Relaxed crystal structures

Ni2Te3O8 (C2/c), relaxed in r2SCAN+U:
{"group": "C2/c", "cell": {"a": 12.466, "b": 5.219, "c": 11.499, "beta": 98.56}, "sites": [["Ni", "8f", 0.2351, 0.1796, 0.3559], ["Te", "4e", 0, 0.8221, 0.25], ["Te", "8f", 0.1353, 0.1835, 0.0572], ["O", "8f", 0.0815, 0.0515, 0.3539], ["O", "8f", 0.113, 0.1468, 0.6322], ["O", "8f", 0.2014, 0.3447, 0.1966], ["O", "8f", 0.2343, 0.4911, 0.974]]}

NiSb2O4 (P42/mbc), relaxed in r2SCAN+U:
{"group": "P4_2/mbc", "cell": {"a": 8.436, "c": 5.948}, "sites": [["Ni", "4d", 0, 0.5, 0.25], ["Sb", "8h", 0.1645, 0.1725, 0], ["O", "8g", 0.1767, 0.6767, 0.25], ["O", "8h", 0.1367, 0.4011, 0]]}

ZnNiGeO4 (P4122), relaxed in r2SCAN+U:
{"group": "P4_122", "cell": {"a": 5.892, "c": 8.237}, "sites": [["Zn", "4c", 0.2478, 0.2478, 0.375], ["Ni", "4a", 0, 0.2507, 0], ["Ge", "4b", 0.5, 0.2463, 0], ["O", "8d", 0.033, 0.2677, 0.7501], ["O", "8d", 0.2684, 0.481, 0.9817]]}

Mg3Ni3MnO8 (R-3m), relaxed in r2SCAN+U:
{"group": "R-3m", "cell": {"a": 5.929, "c": 14.354}, "sites": [["Mg", "9d", 0.5, 0, 0.5], ["Ni", "9e", 0.5, 0, 0], ["Mn", "3b", 0, 0, 0.5], ["O", "6c", 0, 0, 0.2487], ["O", "18h", 0.1525, 0.8475, 0.576]]}

MgNiMnO4 (P4122), relaxed in r2SCAN+U:
{"group": "P4_122", "cell": {"a": 5.904, "c": 8.208}, "sites": [["Mg", "4c", 0.2481, 0.2481, 0.375], ["Ni", "4a", 0, 0.2529, 0], ["Mn", "4b", 0.5, 0.251, 0], ["O", "8d", 0.0345, 0.2687, 0.7497], ["O", "8d", 0.2669, 0.4837, 0.9822]]}
